Relaxed crystal structures

SnIrO4 (Cmmm), relaxed in r2SCAN+rVV10:
{"group": "Cmmm", "cell": {"a": 6.539, "b": 6.542, "c": 3.194}, "sites": [["Sn", "2a", 0, 0, 0], ["Ir", "2c", 0.5, 0, 0.5], ["O", "4g", 0.316, 0, 0], ["O", "4j", 0, 0.1966, 0.5]]}

SnIrO4 (I41md), relaxed in r2SCAN+rVV10:
{"group": "I4_1md", "cell": {"a": 6.522, "c": 6.395}, "sites": [["Sn", "4a", 0, 0, 0], ["Ir", "4a", 0, 0, 0.5039], ["O", "8b", 0, 0.3088, 0.9979], ["O", "8b", 0, 0.3039, 0.5073]]}

SnIrO4 (P2/c), relaxed in r2SCAN+rVV10:
{"group": "P2/c", "cell": {"a": 4.475, "b": 5.672, "c": 5.323, "beta": 91.11}, "sites": [["Ir", "2e", 0, 0.1424, 0.25], ["Sn", "2f", 0.5, 0.6536, 0.25], ["O", "4g", 0.2282, 0.1072, 0.9238], ["O", "4g", 0.2607, 0.3824, 0.4187]]}

SnIrO4 (P2/m), relaxed in r2SCAN+rVV10:
{"group": "P2/m", "cell": {"a": 13.777, "b": 3.184, "c": 4.628, "beta": 90.07}, "sites": [["Sn", "1a", 0, 0, 0], ["Sn", "2n", 0.1754, 0.5, 0.4993], ["Ir", "2m", 0.3445, 0, 0.0016], ["Ir", "1h", 0.5, 0.5, 0.5], ["O", "2m", 0.1088, 0, 0.3015], ["O", "2n", 0.0665, 0.5, 0.8004], ["O", "2n", 0.2805, 0.5, 0.1832], ["O", "2m", 0.2427, 0, 0.6966], ["O", "2m", 0.4391, 0, 0.3136], ["O", "2n", 0.4049, 0.5, 0.8145]]}

SnIrO4 (P2/m), relaxed in r2SCAN+rVV10:
{"group": "P2/m", "cell": {"a": 59.64, "b": 3.178, "c": 4.627, "beta": 89.99}, "sites": [["Sn", "1a", 0, 0, 0], ["Sn", "2n", 0.0406, 0.5, 0.5], ["Sn", "2m", 0.0813, 0, -0.0001], ["Sn", "2n", 0.1219, 0.5, 0.4999], ["Sn", "2m", 0.1625, 0, -0.0001], ["Sn", "2n", 0.2031, 0.5, 0.4997], ["Sn", "2m", 0.2437, 0, 0.0012], ["Ir", "2n", 0.2829, 0.5, 0.4992], ["Ir", "2m", 0.3188, 0, 0], ["Ir", "2n", 0.3551, 0.5, 0.5002], ["Ir", "2m", 0.3913, 0, 0.0001], ["Ir", "2n", 0.4276, 0.5, 0.4999], ["Ir", "2m", 0.4638, 0, -0.0001], ["Ir", "1h", 0.5, 0.5, 0.5], ["O", "2m", 0.0255, 0, 0.2968], ["O", "2n", 0.0152, 0.5, 0.7968], ["O", "2n", 0.0661, 0.5, 0.2031], ["O", "2m", 0.0558, 0, 0.7031], ["O", "2m", 0.1067, 0, 0.2968], ["O", "2n", 0.0964, 0.5, 0.7968], ["O", "2n", 0.1473, 0.5, 0.2027], ["O", "2m", 0.1371, 0, 0.7028], ["O", "2m", 0.1879, 0, 0.2972], ["O", "2n", 0.1777, 0.5, 0.7972], ["O", "2n", 0.2284, 0.5, 0.1999], ["O", "2m", 0.2185, 0, 0.7008], ["O", "2m", 0.268, 0, 0.3179], ["O", "2n", 0.2593, 0.5, 0.8039], ["O", "2n", 0.3047, 0.5, 0.1863], ["O", "2m", 0.2969, 0, 0.6863], ["O", "2m", 0.3408, 0, 0.3154], ["O", "2n", 0.3331, 0.5, 0.8153], ["O", "2n", 0.377, 0.5, 0.1849], ["O", "2m", 0.3694, 0, 0.6853], ["O", "2m", 0.4132, 0, 0.3153], ["O", "2n", 0.4057, 0.5, 0.8154], ["O", "2n", 0.4494, 0.5, 0.1844], ["O", "2m", 0.4419, 0, 0.6844], ["O", "2m", 0.4856, 0, 0.3155], ["O", "2n", 0.4781, 0.5, 0.8153]]}

SnIrO4 (Pmma), relaxed in r2SCAN+rVV10:
{"group": "Pmma", "cell": {"a": 6.516, "b": 3.179, "c": 39.1}, "sites": [["Sn", "2e", 0.25, 0, 0.0431], ["Sn", "2f", 0.75, 0.5, 0.043], ["Sn", "2e", 0.75, 0, 0.1291], ["Sn", "2f", 0.25, 0.5, 0.1292], ["Sn", "2e", 0.25, 0, 0.2153], ["Sn", "2f", 0.75, 0.5, 0.2151], ["Ir", "2e", 0.75, 0, 0.2993], ["Ir", "2f", 0.25, 0.5, 0.2992], ["Ir", "2e", 0.25, 0, 0.3794], ["Ir", "2f", 0.75, 0.5, 0.3795], ["Ir", "2e", 0.75, 0, 0.4598], ["Ir", "2f", 0.25, 0.5, 0.4598], ["O", "4j", 0.444, 0.5, 0.0431], ["O", "4j", 0.5561, 0.5, 0.1291], ["O", "4j", 0.4437, 0.5, 0.2154], ["O", "4j", 0.5575, 0.5, 0.2989], ["O", "4j", 0.4416, 0.5, 0.3795], ["O", "4j", 0.5583, 0.5, 0.4598], ["O", "2e", 0.25, 0, 0.9906], ["O", "2e", 0.25, 0, 0.0956], ["O", "2e", 0.75, 0, 0.0766], ["O", "2e", 0.75, 0, 0.1816], ["O", "2e", 0.25, 0, 0.1628], ["O", "2e", 0.25, 0, 0.268], ["O", "2e", 0.75, 0, 0.2484], ["O", "2e", 0.75, 0, 0.3489], ["O", "2e", 0.25, 0, 0.3299], ["O", "2e", 0.25, 0, 0.429], ["O", "2e", 0.75, 0, 0.4102], ["O", "2e", 0.75, 0, 0.5094]]}

SnIrO4 (Pmmm), relaxed in r2SCAN+rVV10:
{"group": "Pmmm", "cell": {"a": 6.511, "b": 3.181, "c": 19.57}, "sites": [["Sn", "1a", 0, 0, 0], ["Sn", "1f", 0.5, 0.5, 0], ["Sn", "2s", 0.5, 0, 0.1721], ["Sn", "2r", 0, 0.5, 0.1718], ["Ir", "2q", 0, 0, 0.3399], ["Ir", "2t", 0.5, 0.5, 0.3398], ["Ir", "1d", 0.5, 0, 0.5], ["Ir", "1g", 0, 0.5, 0.5], ["O", "2k", 0.1938, 0.5, 0], ["O", "2q", 0, 0, 0.1048], ["O", "4x", 0.3063, 0.5, 0.1722], ["O", "2s", 0.5, 0, 0.0672], ["O", "2s", 0.5, 0, 0.2773], ["O", "4x", 0.1924, 0.5, 0.3392], ["O", "2q", 0, 0, 0.2383], ["O", "2q", 0, 0, 0.439], ["O", "2l", 0.3087, 0.5, 0.5], ["O", "2s", 0.5, 0, 0.4011]]}

SnIrO4 (P21/c), relaxed in r2SCAN+rVV10:
{"group": "P2_1/c", "cell": {"a": 12.753, "b": 4.609, "c": 5.586, "beta": 124.64}, "sites": [["Ir", "4e", 0.1188, 0.0006, -0.0149], ["Sn", "4e", 0.3704, -0.0013, -0.0139], ["O", "4e", 0.0489, 0.1918, 0.1887], ["O", "4e", 0.2924, 0.1816, 0.183], ["O", "4e", 0.5499, 0.1857, 0.2056], ["O", "4e", 0.808, 0.1979, 0.21]]}

PtSnO4 (Pmma), no spin, relaxed in r2SCAN+rVV10:
{"group": "Pmma", "cell": {"a": 6.557, "b": 3.185, "c": 39.297}, "sites": [["Sn", "2e", 0.25, 0, 0.0426], ["Sn", "2f", 0.75, 0.5, 0.043], ["Sn", "2e", 0.75, 0, 0.1286], ["Sn", "2f", 0.25, 0.5, 0.1282], ["Sn", "2e", 0.25, 0, 0.2136], ["Sn", "2f", 0.75, 0.5, 0.2143], ["Pt", "2e", 0.75, 0, 0.2975], ["Pt", "2f", 0.25, 0.5, 0.2975], ["Pt", "2e", 0.25, 0, 0.3784], ["Pt", "2f", 0.75, 0.5, 0.3785], ["Pt", "2e", 0.75, 0, 0.4595], ["Pt", "2f", 0.25, 0.5, 0.4595], ["O", "4j", 0.4441, 0.5, 0.0427], ["O", "4j", 0.556, 0.5, 0.1285], ["O", "4j", 0.4434, 0.5, 0.2138], ["O", "4j", 0.5585, 0.5, 0.2958], ["O", "4j", 0.4416, 0.5, 0.378], ["O", "4j", 0.5585, 0.5, 0.4594], ["O", "2e", 0.25, 0, 0.9904], ["O", "2e", 0.25, 0, 0.0948], ["O", "2e", 0.75, 0, 0.0763], ["O", "2e", 0.75, 0, 0.1809], ["O", "2e", 0.25, 0, 0.1615], ["O", "2e", 0.25, 0, 0.2661], ["O", "2e", 0.75, 0, 0.247], ["O", "2e", 0.75, 0, 0.3476], ["O", "2e", 0.25, 0, 0.3282], ["O", "2e", 0.25, 0, 0.4286], ["O", "2e", 0.75, 0, 0.4093], ["O", "2e", 0.75, 0, 0.5097]]}

PtSnO4 (I41md), no spin, relaxed in r2SCAN+rVV10:
{"group": "I4_1md", "cell": {"a": 6.541, "c": 6.395}, "sites": [["Sn", "4a", 0, 0, 0], ["Pt", "4a", 0, 0, 0.5054], ["O", "8b", 0, 0.309, 0.9981], ["O", "8b", 0, 0.3074, 0.5055]]}

SnIrO4 (P21/c), relaxed in r2SCAN+rVV10:
{"group": "P2_1/c", "cell": {"a": 31.414, "b": 4.612, "c": 5.587, "beta": 91.07}, "sites": [["Sn", "4e", 0.0432, 0.0001, 0.1601], ["Sn", "4e", 0.1294, 0.5006, 0.9808], ["Sn", "4e", 0.2159, 0.0006, 0.7998], ["Ir", "4e", 0.2999, -0.0006, 0.1341], ["Ir", "4e", 0.3798, 0.5, 0.9802], ["Ir", "4e", 0.46, -0.0001, 0.8266], ["O", "4e", 0.0162, 0.1951, 0.8668], ["O", "4e", 0.0701, 0.6948, 0.9537], ["O", "4e", 0.1026, 0.194, 0.1866], ["O", "4e", 0.1563, 0.6924, 0.2757], ["O", "4e", 0.1891, 0.1895, 0.5043], ["O", "4e", 0.2421, 0.6838, 0.599], ["O", "4e", 0.2755, 0.1984, 0.841], ["O", "4e", 0.3235, 0.6928, 0.9304], ["O", "4e", 0.3562, 0.1895, 0.182], ["O", "4e", 0.4035, 0.6895, 0.2783], ["O", "4e", 0.4362, 0.1894, 0.5282], ["O", "4e", 0.4836, 0.6894, 0.6252]]}
